Relaxed structures: P-3m1 SnS2(0001) on Fdd2 PdF4(110)

6 cells of SnS2(0001) on 2 of PdF4(110), with [1-100] along [1-10]; the film is strained by +3.3% and +1.6% in the plane and −2.1% along its normal. The learned potential PET-MAD placed the film on the substrate, for up to three pairs of terminations. DFT then relaxed up to 6 Å on each side of the interface, with the rest of the substrate held and the rest of the film rigid, and the same atoms of each slab alone.

The interface (112 F, 28 Pd, 48 S and 24 Sn atoms), relaxed in r2SCAN+rVV10:
212
Lattice="0 6.555 0 -11.1724 0 0 0 0 60.48" pbc="T T F"
F -5.615 5.592 7.368
F -0.029 5.592 7.368
F -10.971 2.624 7.794
F -5.385 2.624 7.794
F -6.985 0.557 9.015
F -1.399 0.557 9.015
F -9.782 0.596 9.063
F -4.195 0.596 9.063
Pd -5.698 5.806 9.197
Pd -0.112 5.806 9.197
Pd -9.864 2.524 9.254
Pd -4.278 2.524 9.254
F -9.793 4.456 9.399
F -6.967 4.477 9.351
F -4.207 4.456 9.399
F -1.381 4.477 9.351
F -11.147 2.358 10.574
F -8.421 2.415 10.636
F -5.561 2.358 10.574
F -2.835 2.415 10.636
F -8.343 6.071 11.229
F -5.632 6.055 11.184
F -2.757 6.071 11.229
F -0.046 6.055 11.184
F -9.747 3.988 12.366
F -6.99 4.016 12.367
F -4.161 3.988 12.366
F -1.404 4.016 12.367
Pd -8.475 2.67 12.561
Pd -2.889 2.67 12.561
Pd -7.071 5.946 12.555
Pd -1.485 5.946 12.555
F -6.986 1.323 12.723
F -1.399 1.323 12.723
F -9.744 1.347 12.75
F -4.157 1.347 12.75
F -11.171 5.831 13.911
F -8.334 5.821 13.903
F -5.585 5.831 13.911
F -2.748 5.821 13.903
F -11.127 2.937 14.492
F -8.378 2.927 14.484
F -5.541 2.937 14.492
F -2.791 2.927 14.484
F -6.937 0.86 15.649
F -1.351 0.86 15.649
F -9.774 0.868 15.659
F -4.188 0.868 15.659
Pd -9.859 2.8 15.835
Pd -4.273 2.8 15.835
Pd -5.669 6.078 15.835
Pd -0.083 6.078 15.835
F -9.774 4.732 16.011
F -6.937 4.741 16.021
F -4.188 4.732 16.011
F -1.351 4.741 16.021
F -11.127 2.663 17.178
F -8.378 2.673 17.186
F -5.541 2.663 17.178
F -2.791 2.673 17.186
F -11.171 6.324 17.76
F -8.334 6.334 17.768
F -5.585 6.324 17.76
F -2.748 6.334 17.768
F -9.73 4.256 18.925
F -6.981 4.265 18.934
F -4.144 4.256 18.925
F -1.395 4.265 18.934
Pd -8.462 2.919 19.111
Pd -2.876 2.919 19.111
Pd -7.066 6.197 19.111
Pd -1.479 6.197 19.111
F -9.73 1.583 19.296
F -6.981 1.574 19.287
F -4.144 1.583 19.296
F -1.395 1.574 19.287
F -11.171 6.07 20.461
F -8.334 6.06 20.453
F -5.585 6.07 20.461
F -2.748 6.06 20.453
F -11.127 3.176 21.043
F -8.378 3.166 21.035
F -5.541 3.176 21.043
F -2.791 3.166 21.035
F -9.774 1.107 22.21
F -6.937 1.098 22.2
F -4.188 1.107 22.21
F -1.351 1.098 22.2
Pd -9.859 3.039 22.386
Pd -4.273 3.039 22.386
Pd -5.669 6.316 22.386
Pd -0.083 6.316 22.386
F -9.774 4.971 22.562
F -6.937 4.979 22.572
F -4.188 4.971 22.562
F -1.351 4.979 22.572
F -11.127 2.902 23.729
F -8.378 2.912 23.737
F -5.541 2.902 23.729
F -2.791 2.912 23.737
F -11.171 0.008 24.31
F -8.334 0.018 24.318
F -5.585 0.008 24.31
F -2.748 0.018 24.318
F -9.73 4.501 25.451
F -6.983 4.504 25.468
F -4.159 4.482 25.482
F -1.404 4.512 25.494
Pd -8.47 3.169 25.648
Pd -2.885 3.159 25.653
Pd -7.068 6.432 25.663
Pd -1.481 6.445 25.666
F -1.403 1.82 25.849
F -7.003 1.808 25.873
F -4.151 1.832 25.854
F -9.753 1.861 25.871
F -8.329 6.292 27.008
F -5.637 6.269 27.039
F -2.737 6.314 27.014
F -0.05 6.356 27.053
F -2.841 3.395 27.573
F -8.409 3.458 27.565
F -11.157 3.56 27.637
F -5.584 3.368 27.663
F -4.189 1.243 28.803
F -9.775 1.47 28.795
F -6.944 1.241 28.944
F -1.367 1.462 28.899
Pd -9.846 3.406 28.948
Pd -0.086 0.125 29.014
Pd -4.275 3.173 28.965
Pd -5.67 6.453 29.015
F -4.184 5.1 29.176
F -9.758 5.34 29.167
F -6.951 5.131 29.257
F -1.364 5.369 29.297
F -5.277 2.98 30.53
F -10.875 3.353 30.492
F -5.556 0.068 30.87
F -11.142 0.411 30.857
S -2.272 1.749 32.81
S -7.848 5.014 32.821
S -4.098 5.005 32.832
S -0.4 4.989 32.842
S -9.66 1.758 32.857
S -5.996 1.801 32.885
Sn -0.396 2.829 34.236
Sn -9.694 6.116 34.238
Sn -5.976 6.109 34.223
Sn -2.261 6.116 34.239
Sn -4.099 2.846 34.277
Sn -7.855 2.862 34.317
S -7.828 0.633 35.699
S -4.12 0.644 35.685
S -0.394 0.65 35.672
S -9.722 3.945 35.715
S -2.242 3.926 35.706
S -5.972 3.961 35.713
S -9.704 1.746 38.608
S -5.98 1.746 38.608
S -2.256 1.746 38.608
S -7.842 5.024 38.608
S -4.118 5.024 38.608
S -0.394 5.024 38.608
Sn -7.843 2.833 40.04
Sn -4.119 2.833 40.04
Sn -0.395 2.833 40.04
Sn -9.705 6.111 40.04
Sn -5.981 6.111 40.04
Sn -2.257 6.111 40.04
S -7.843 0.644 41.473
S -4.119 0.644 41.473
S -0.395 0.644 41.473
S -9.705 3.921 41.473
S -5.981 3.921 41.473
S -2.257 3.921 41.473
S -9.704 1.746 44.41
S -5.98 1.746 44.41
S -2.256 1.746 44.41
S -7.842 5.024 44.41
S -4.118 5.024 44.41
S -0.394 5.024 44.41
Sn -7.843 2.833 45.842
Sn -4.119 2.833 45.842
Sn -0.395 2.833 45.842
Sn -9.705 6.111 45.842
Sn -5.981 6.111 45.842
Sn -2.257 6.111 45.842
S -7.843 0.644 47.275
S -4.119 0.644 47.275
S -0.395 0.644 47.275
S -9.705 3.921 47.275
S -5.981 3.921 47.275
S -2.257 3.921 47.275
S -9.707 1.743 50.223
S -5.983 1.743 50.223
S -2.259 1.743 50.223
S -7.845 5.021 50.223
S -4.121 5.021 50.223
S -0.397 5.021 50.223
Sn -7.843 2.833 51.655
Sn -4.119 2.833 51.655
Sn -0.395 2.833 51.655
Sn -9.705 6.11 51.655
Sn -5.981 6.11 51.655
Sn -2.257 6.11 51.655
S -7.843 0.645 53.087
S -4.119 0.645 53.087
S -0.395 0.645 53.087
S -9.705 3.922 53.087
S -5.981 3.922 53.087
S -2.257 3.922 53.087

The strained slab of P-3m1 SnS2(0001) alone (48 S and 24 Sn atoms), relaxed in r2SCAN+rVV10:
72
Lattice="0 6.555 0 -11.1724 0 0 0 0 33.6" pbc="T T F"
S -9.716 1.744 6.652
S -5.993 1.743 6.652
S -2.267 1.743 6.652
S -7.854 5.021 6.652
S -4.13 5.021 6.652
S -0.407 5.021 6.651
Sn -7.853 2.834 8.083
Sn -4.129 2.834 8.082
Sn -0.405 2.834 8.083
Sn -9.716 6.112 8.082
Sn -5.991 6.111 8.083
Sn -2.267 6.111 8.083
S -7.854 0.645 9.516
S -4.129 0.645 9.516
S -0.406 0.644 9.516
S -9.716 3.922 9.516
S -5.992 3.922 9.516
S -2.267 3.922 9.516
S -9.715 1.744 12.47
S -5.991 1.744 12.47
S -2.267 1.744 12.47
S -7.853 5.022 12.47
S -4.129 5.022 12.47
S -0.405 5.022 12.47
Sn -7.854 2.831 13.902
Sn -4.13 2.831 13.902
Sn -0.406 2.831 13.902
Sn -9.716 6.109 13.902
Sn -5.992 6.109 13.902
Sn -2.268 6.109 13.902
S -7.854 0.642 15.335
S -4.13 0.642 15.335
S -0.406 0.642 15.335
S -9.716 3.919 15.335
S -5.992 3.919 15.335
S -2.268 3.919 15.335
S -9.715 1.744 18.272
S -5.991 1.744 18.272
S -2.267 1.744 18.272
S -7.853 5.022 18.272
S -4.129 5.022 18.272
S -0.405 5.022 18.272
Sn -7.854 2.831 19.704
Sn -4.13 2.831 19.704
Sn -0.406 2.831 19.704
Sn -9.716 6.109 19.704
Sn -5.992 6.109 19.704
Sn -2.268 6.109 19.704
S -7.854 0.642 21.137
S -4.13 0.642 21.137
S -0.406 0.642 21.137
S -9.716 3.919 21.137
S -5.992 3.919 21.137
S -2.268 3.919 21.137
S -9.718 1.742 24.085
S -5.994 1.742 24.085
S -2.27 1.742 24.085
S -7.856 5.019 24.085
S -4.132 5.019 24.085
S -0.408 5.019 24.085
Sn -7.854 2.831 25.517
Sn -4.13 2.831 25.517
Sn -0.406 2.831 25.517
Sn -9.716 6.109 25.517
Sn -5.992 6.109 25.517
Sn -2.268 6.109 25.517
S -7.854 0.643 26.949
S -4.13 0.643 26.949
S -0.406 0.643 26.949
S -9.716 3.921 26.949
S -5.992 3.921 26.949
S -2.268 3.921 26.949
